Relaxed surfaces of LiGdMo2O8 (I-4)

Miller indices refer to the conventional cell with roughly a = 5.2 Å, c = 11.3 Å. A slab's termination, or an adsorbate's site, needn't be the most stable one. Unless it was free, the lattice is the bulk crystal's, which may come from another functional.

A (112) slab (4 Gd, 4 Li, 8 Mo and 32 O atoms, net moment 28 μB), relaxed in r2SCAN+U with the first 22 atoms held:
48
Lattice="6.6681 0 0 0 7.3196 0 0 0 28.055" pbc="T T F"
O 2.007 1.447 11.69
O 4.265 6.997 11.828
O 1.653 5.873 12.229
Mo 2.651 0 12.498
Mo 5.985 1.83 12.498
Li 2.651 3.66 12.498
Gd 5.985 5.49 12.498
O 0.285 3.302 12.745
O 4.387 2.156 13.211
O 6.595 0.357 13.289
O 3.995 5.164 13.809
O 2.677 0.322 14.246
O 6.667 5.106 14.75
O 2.256 3.338 14.887
O 6.313 2.213 15.288
Li 0.642 0 15.558
Gd 3.976 1.83 15.558
Mo 0.642 3.66 15.558
Mo 3.976 5.49 15.558
O 4.944 6.962 15.804
O 4.587 4.017 16.348
O 2.378 5.815 16.27
O 1.064 5.388 7.738
O 4.109 5.056 8.641
O 6.289 3.199 8.751
O 3.587 2.246 8.978
Mo 4.675 3.602 9.398
Mo 1.286 5.559 9.402
Gd 1.399 1.949 9.557
O 2.277 7.065 9.599
Li 4.397 6.757 9.698
O 6.366 5.961 10.149
O 1.915 4.039 10.188
O 6.032 1.489 10.762
O 4.712 3.95 11.169
O 1.977 1.518 16.862
O 0.704 4.024 17.288
O 4.574 1.496 17.841
O 0.196 6.809 18
Li 4.797 3.392 18.346
O 4.247 5.855 18.358
Gd 2.035 5.56 18.511
Mo 5.271 0.011 18.647
Mo 1.881 1.867 18.627
O 2.795 3.392 19.048
O 0.249 2.114 19.125
O 2.437 0.385 19.443
O 5.383 0.134 20.325

A (100) slab (4 Gd, 4 Li, 8 Mo and 32 O atoms, net moment 28 μB), relaxed in r2SCAN+U with the first 16 atoms held:
48
Lattice="5.1757 0 0 0 11.1479 0 0 0 25.6866" pbc="T T F"
Mo 0 0 11.549
Mo 2.588 2.787 11.549
Li 0 5.574 11.549
Gd 2.588 8.361 11.549
O 3.925 10.166 12.344
O 1.316 3.731 12.36
O 0.795 0.981 12.8
O 3.399 1.843 12.821
O 1.793 6.555 12.886
O 4.365 7.416 12.866
O 3.839 4.593 13.342
O 1.271 9.305 13.326
Li 2.588 0 14.137
Gd 0 2.787 14.137
Mo 2.588 5.574 14.137
Mo 0 8.361 14.137
O 1.824 6.492 7.812
O 4.359 6.905 7.928
O 0.83 9.279 8.037
O 3.712 4.225 8.107
Mo 2.746 5.566 8.892
Mo 5.045 8.143 8.943
Li 2.189 10.138 9.015
Gd 5.162 2.977 9.203
O 3.67 9.146 9.629
O 1.406 4.537 9.665
O 1.85 1.865 10.231
O 4.461 1.023 10.273
O 3.401 6.442 10.33
O 0.806 7.493 10.334
O 1.242 10.18 10.741
O 3.925 3.754 10.832
O 1.346 4.606 14.945
O 3.838 9.328 14.854
O 4.363 0.869 15.356
O 1.782 1.919 15.353
O 3.302 6.597 15.413
O 0.738 7.439 15.456
O 1.182 10.111 16.022
O 4.093 3.572 16.058
Gd 2.602 8.551 16.483
Mo 2.719 2.569 16.744
Li 0.399 4.564 16.672
Mo 5.017 11.14 16.795
O 1.758 3.705 17.65
O 4.051 9.799 17.579
O 3.405 1.331 17.759
O 0.764 0.918 17.875

A (123) slab (6 Gd, 6 Li, 12 Mo and 48 O atoms, net moment 42 μB), relaxed in r2SCAN+U with the first 32 atoms held:
72
Lattice="6.6681 0 0 -2.0087 11.3976 0 0 0 29.0004" pbc="T T F"
O 3.648 3.108 12.156
O -1.094 10.772 12.177
Mo 2.651 1.642 12.285
O -0.702 7.714 12.409
O 0.616 5.209 12.652
O 1.036 2.133 12.845
Mo 3.976 11.277 12.776
O 3.008 9.793 12.934
Li 0.642 9.514 13.267
O 3.294 0.466 13.452
O 3.365 5.432 13.584
Gd 3.976 7.752 13.759
O 5.574 3.721 14.142
O 1.639 7.455 14.121
Mo 0.642 5.989 14.25
O 5.966 0.663 14.374
O -1.393 9.556 14.617
Mo 3.976 4.226 14.741
O -0.972 6.479 14.809
O 3.008 2.742 14.899
Li 0.642 2.463 15.232
O 1.286 4.812 15.416
O 1.357 9.779 15.549
Gd 3.976 0.701 15.723
O 1.639 0.404 16.086
O 3.565 8.068 16.107
Mo -1.367 10.336 16.214
O 3.957 5.009 16.338
O 5.275 2.505 16.582
Mo 1.967 8.573 16.706
O 3.687 10.826 16.774
O 0.999 7.088 16.864
O 1.483 3.234 7.38
O 1.247 0.606 8.453
Mo 1.87 2.308 8.731
O 2.567 8.106 8.706
O 3.626 2.31 8.906
O -1.202 8.087 9.601
Li 4.461 0.814 9.829
Gd -0.772 10.365 9.892
O 0.978 3.043 10.186
O 3.646 10.229 10.152
Mo 2.668 8.689 10.279
O 1.052 6.551 10.403
O 2.649 0.752 10.755
O 5.17 5.359 10.793
Mo -0.602 6.912 10.792
O 1.067 9.338 10.765
Li 2.623 5.652 11.377
O 3.35 7.49 11.484
O 5.389 1.099 11.602
Gd 6.046 3.424 11.694
Li -1.116 6.362 16.801
O -0.708 9.155 17.38
O 1.393 2.765 17.653
Gd 1.969 4.998 17.684
O -0.349 4.894 18.075
O 3.585 0.85 18.155
Mo 5.348 3.362 18.163
O 1.954 9.282 18.323
Li 5.543 0.334 18.717
O 3.722 3.784 18.686
Mo 2.033 1.512 18.79
O 1.005 0.002 19.027
O 2.619 6.554 19.19
O 5.952 2.215 19.317
Gd -0.177 9.387 19.556
O 4.494 8.656 20.132
O 2.285 2.102 20.347
Mo 2.971 7.716 20.509
O 1.484 8.683 20.881
O 3.307 6.814 21.887

A (114) slab (5 Gd, 5 Li, 10 Mo and 40 O atoms, net moment 35 μB), relaxed in r2SCAN+U with the first 28 atoms held:
60
Lattice="7.3196 0 0 3.6598 9.2003 0 0 0 28.6584" pbc="T T F"
O 2.156 1.297 12.125
O 4.017 4.441 12.105
O 8.766 5.903 12.074
O 10.657 9.109 12.099
O 6.962 3.923 12.499
O 7.642 8.499 12.564
Li 3.66 6.754 12.659
Mo 7.32 6.754 12.659
Mo 1.83 0.698 13.768
Gd 5.49 0.698 13.768
O 2.213 3.504 13.901
O 5.164 8.155 13.909
O 7.677 1.529 14.322
O 5.106 2.991 14.291
O 6.997 6.198 14.317
O 9.475 7.586 14.342
O 3.302 1.011 14.717
O 3.982 5.588 14.781
Mo 3.66 3.842 14.877
Li 7.32 3.842 14.877
Gd 5.49 6.987 15.985
Mo 9.149 6.987 15.985
O 5.873 0.592 16.118
O 8.824 5.243 16.126
O 1.447 0.08 16.508
O 3.338 3.286 16.534
O 7.677 7.818 16.539
O 5.815 4.674 16.559
O 3.394 6.371 8.016
O 7.869 6.809 9.184
Mo 9.58 6.203 9.354
Gd 5.498 6.608 9.375
O 5.914 0.044 9.545
O 2.134 4.474 9.631
O 5.144 8.796 9.689
O 5.62 4.307 9.873
Mo 7.363 0.42 10.432
O 7.601 2.18 10.386
O 3.425 6.797 10.576
Li 4.208 0.345 10.741
Mo 5.47 3.648 11.512
O 5.015 1.924 11.559
O 5.949 6.454 11.565
Gd 1.738 3.536 11.691
O 3.324 7.254 16.891
Mo 7.348 0.902 17.183
Li 4.224 0.819 17.312
O 7.93 2.599 17.25
O 5.361 2.296 18.136
Mo 5.489 4.024 18.217
Gd 1.775 4.311 18.22
O 5.685 6.907 18.303
O 7.181 0.173 18.733
O 8.771 6.469 18.7
Li 3.744 7.337 18.822
O 3.941 4.628 18.917
O 7.449 9.112 18.958
O 6.937 4.372 19.179
Mo 7.224 7.408 19.193
O 6.953 7.176 20.844
